Relaxed crystal structures

W3In (P4/nmm), relaxed in r2SCAN:
{"group": "P4/nmm", "origin": 2, "cell": {"a": 3.203, "c": 13.672}, "sites": [["W", "2c", 0.25, 0.25, 0.0546], ["W", "2c", 0.25, 0.25, 0.2798], ["W", "2c", 0.25, 0.25, 0.8262], ["In", "2c", 0.25, 0.25, 0.5879]]}

W3In (Pm-3n), relaxed in r2SCAN:
{"group": "Pm-3n", "cell": {"a": 5.106}, "sites": [["In", "2a", 0, 0, 0], ["W", "6c", 0.25, 0, 0.5]]}

W3In (P4/nmm), relaxed in r2SCAN:
{"group": "P4/nmm", "origin": 2, "cell": {"a": 3.169, "c": 146.856}, "sites": [["W", "2c", 0.25, 0.25, 0.0054], ["W", "2c", 0.25, 0.25, 0.9838], ["W", "2c", 0.25, 0.25, 0.027], ["W", "2c", 0.25, 0.25, 0.9622], ["W", "2c", 0.25, 0.25, 0.0486], ["W", "2c", 0.25, 0.25, 0.9407], ["W", "2c", 0.25, 0.25, 0.0701], ["W", "2c", 0.25, 0.25, 0.9191], ["W", "2c", 0.25, 0.25, 0.0917], ["W", "2c", 0.25, 0.25, 0.8975], ["W", "2c", 0.25, 0.25, 0.1133], ["W", "2c", 0.25, 0.25, 0.8759], ["W", "2c", 0.25, 0.25, 0.1349], ["W", "2c", 0.25, 0.25, 0.8543], ["W", "2c", 0.25, 0.25, 0.1565], ["W", "2c", 0.25, 0.25, 0.8327], ["W", "2c", 0.25, 0.25, 0.178], ["W", "2c", 0.25, 0.25, 0.8112], ["W", "2c", 0.25, 0.25, 0.1996], ["W", "2c", 0.25, 0.25, 0.7896], ["W", "2c", 0.25, 0.25, 0.2212], ["W", "2c", 0.25, 0.25, 0.768], ["W", "2c", 0.25, 0.25, 0.2428], ["W", "2c", 0.25, 0.25, 0.7464], ["W", "2c", 0.25, 0.25, 0.2643], ["W", "2c", 0.25, 0.25, 0.7249], ["W", "2c", 0.25, 0.25, 0.286], ["W", "2c", 0.25, 0.25, 0.7034], ["W", "2c", 0.25, 0.25, 0.3075], ["W", "2c", 0.25, 0.25, 0.6824], ["In", "2c", 0.25, 0.25, 0.3306], ["In", "2c", 0.25, 0.25, 0.6513], ["In", "2c", 0.25, 0.25, 0.3668], ["In", "2c", 0.25, 0.25, 0.6156], ["In", "2c", 0.25, 0.25, 0.4022], ["In", "2c", 0.25, 0.25, 0.58], ["In", "2c", 0.25, 0.25, 0.4377], ["In", "2c", 0.25, 0.25, 0.5444], ["In", "2c", 0.25, 0.25, 0.4733], ["In", "2c", 0.25, 0.25, 0.5089]]}

W3In (Cmcm), relaxed in r2SCAN:
{"group": "Cmcm", "cell": {"a": 4.475, "b": 209.219, "c": 3.169}, "sites": [["W", "4c", 0, 0.0054, 0.25], ["W", "4c", 0, 0.4946, 0.25], ["W", "4c", 0, 0.9839, 0.25], ["W", "4c", 0, 0.5161, 0.25], ["W", "4c", 0, 0.0268, 0.25], ["W", "4c", 0, 0.4732, 0.25], ["W", "4c", 0, 0.9625, 0.25], ["W", "4c", 0, 0.5375, 0.25], ["W", "4c", 0, 0.0482, 0.25], ["W", "4c", 0, 0.4518, 0.25], ["W", "4c", 0, 0.9411, 0.25], ["W", "4c", 0, 0.5589, 0.25], ["W", "4c", 0, 0.0696, 0.25], ["W", "4c", 0, 0.4303, 0.25], ["W", "4c", 0, 0.9196, 0.25], ["W", "4c", 0, 0.5804, 0.25], ["W", "4c", 0, 0.0911, 0.25], ["W", "4c", 0, 0.4089, 0.25], ["W", "4c", 0, 0.8982, 0.25], ["W", "4c", 0, 0.6018, 0.25], ["W", "4c", 0, 0.1125, 0.25], ["W", "4c", 0, 0.3875, 0.25], ["W", "4c", 0, 0.8768, 0.25], ["W", "4c", 0, 0.6232, 0.25], ["W", "4c", 0, 0.1339, 0.25], ["W", "4c", 0, 0.366, 0.25], ["W", "4c", 0, 0.8554, 0.25], ["W", "4c", 0, 0.6447, 0.25], ["W", "4c", 0, 0.1551, 0.25], ["W", "4c", 0, 0.3448, 0.25], ["In", "4c", 0, 0.8335, 0.25], ["In", "4c", 0, 0.6742, 0.25], ["In", "4c", 0, 0.8165, 0.25], ["In", "4c", 0, 0.6922, 0.25], ["In", "4c", 0, 0.7988, 0.25], ["In", "4c", 0, 0.71, 0.25], ["In", "4c", 0, 0.7811, 0.25], ["In", "4c", 0, 0.7278, 0.25], ["In", "4c", 0, 0.7633, 0.25], ["In", "4c", 0, 0.7456, 0.25]]}

W3In (Fm-3m), relaxed in r2SCAN:
{"group": "Fm-3m", "cell": {"a": 6.459}, "sites": [["In", "4a", 0, 0, 0], ["W", "4b", 0.5, 0.5, 0.5], ["W", "8c", 0.25, 0.25, 0.25]]}

W3In (P21/m), relaxed in r2SCAN:
{"group": "P2_1/m", "cell": {"a": 3.169, "b": 3.17, "c": 88.642, "beta": 90.14}, "sites": [["W", "2e", 0.2285, 0.25, 0.1883], ["W", "2e", 0.2306, 0.25, 0.2232], ["W", "2e", 0.233, 0.25, 0.2587], ["W", "2e", 0.2354, 0.25, 0.2944], ["W", "2e", 0.2378, 0.25, 0.3302], ["W", "2e", 0.2403, 0.25, 0.3659], ["W", "2e", 0.2429, 0.25, 0.4017], ["W", "2e", 0.2455, 0.25, 0.4374], ["W", "2e", 0.2481, 0.25, 0.4732], ["W", "2e", 0.2507, 0.25, 0.5089], ["W", "2e", 0.2532, 0.25, 0.5447], ["W", "2e", 0.2558, 0.25, 0.5804], ["W", "2e", 0.2584, 0.25, 0.6162], ["W", "2e", 0.2609, 0.25, 0.6519], ["W", "2e", 0.2634, 0.25, 0.6876], ["W", "2e", 0.2658, 0.25, 0.7234], ["W", "2e", 0.2682, 0.25, 0.7592], ["W", "2e", 0.2705, 0.25, 0.795], ["In", "2e", 0.2277, 0.25, 0.1068], ["In", "2e", 0.2718, 0.25, 0.8663], ["In", "2e", 0.2731, 0.25, 0.8331], ["In", "2e", 0.7622, 0.25, 0.954], ["In", "2e", 0.7353, 0.25, 0.0749], ["In", "2e", 1.2513, 0.25, 0.0142]]}
